Relaxed structures: RbMnCl3

In RbMnCl3, every Mn atom was replaced by Fe or Cd. Each began in the structure of RbMnCl3, and the atoms and the lattice relaxed within its symmetry.

RbMnCl3 (Pm-3m), spin-polarized, relaxed in MS1 (VASP):
{"group": "Pm-3m", "cell": {"a": 5.077}, "sites": [["Cl", "3c", 0, 0.5, 0.5], ["Mn", "1b", 0.5, 0.5, 0.5], ["Rb", "1a", 0, 0, 0]]}

RbFeCl3 (Pm-3m), spin-polarized, relaxed in r2SCAN (VASP):
{"group": "Pm-3m", "cell": {"a": 4.932}, "sites": [["Cl", "3c", 0, 0.5, 0.5], ["Fe", "1b", 0.5, 0.5, 0.5], ["Rb", "1a", 0, 0, 0]]}

RbFeCl3 (Pm-3m), spin-polarized, relaxed in MS1 (VASP):
{"group": "Pm-3m", "cell": {"a": 4.982}, "sites": [["Cl", "3c", 0, 0.5, 0.5], ["Fe", "1b", 0.5, 0.5, 0.5], ["Rb", "1a", 0, 0, 0]]}

RbCdCl3 (Pm-3m), unstable to distortion according to a learned potential, relaxed in r2SCAN (VASP):
{"group": "Pm-3m", "cell": {"a": 5.219}, "sites": [["Cd", "1b", 0.5, 0.5, 0.5], ["Cl", "3c", 0, 0.5, 0.5], ["Rb", "1a", 0, 0, 0]]}

RbCdCl3 (Pm-3m), unstable to distortion according to a learned potential, relaxed in PBEsol (VASP):
{"group": "Pm-3m", "cell": {"a": 5.178}, "sites": [["Cd", "1b", 0.5, 0.5, 0.5], ["Cl", "3c", 0, 0.5, 0.5], ["Rb", "1a", 0, 0, 0]]}

RbCdCl3 (Pm-3m), unstable to distortion according to a learned potential, relaxed in MS1 (VASP):
{"group": "Pm-3m", "cell": {"a": 5.267}, "sites": [["Cd", "1b", 0.5, 0.5, 0.5], ["Cl", "3c", 0, 0.5, 0.5], ["Rb", "1a", 0, 0, 0]]}

RbCdCl3 (Pm-3m), held on the lattice of RbMnCl3, relaxed in r2SCAN (VASP):
{"group": "Pm-3m", "cell": {"a": 5.029}, "sites": [["Cd", "1b", 0.5, 0.5, 0.5], ["Cl", "3c", 0, 0.5, 0.5], ["Rb", "1a", 0, 0, 0]]}

RbCdCl3 (Pm-3m), held on the lattice of RbMnCl3, relaxed in PBEsol (VASP):
{"group": "Pm-3m", "cell": {"a": 4.952}, "sites": [["Cd", "1b", 0.5, 0.5, 0.5], ["Cl", "3c", 0, 0.5, 0.5], ["Rb", "1a", 0, 0, 0]]}

RbCdCl3 (Pm-3m), held on the lattice of RbMnCl3, relaxed in MS1 (VASP):
{"group": "Pm-3m", "cell": {"a": 5.077}, "sites": [["Cd", "1b", 0.5, 0.5, 0.5], ["Cl", "3c", 0, 0.5, 0.5], ["Rb", "1a", 0, 0, 0]]}
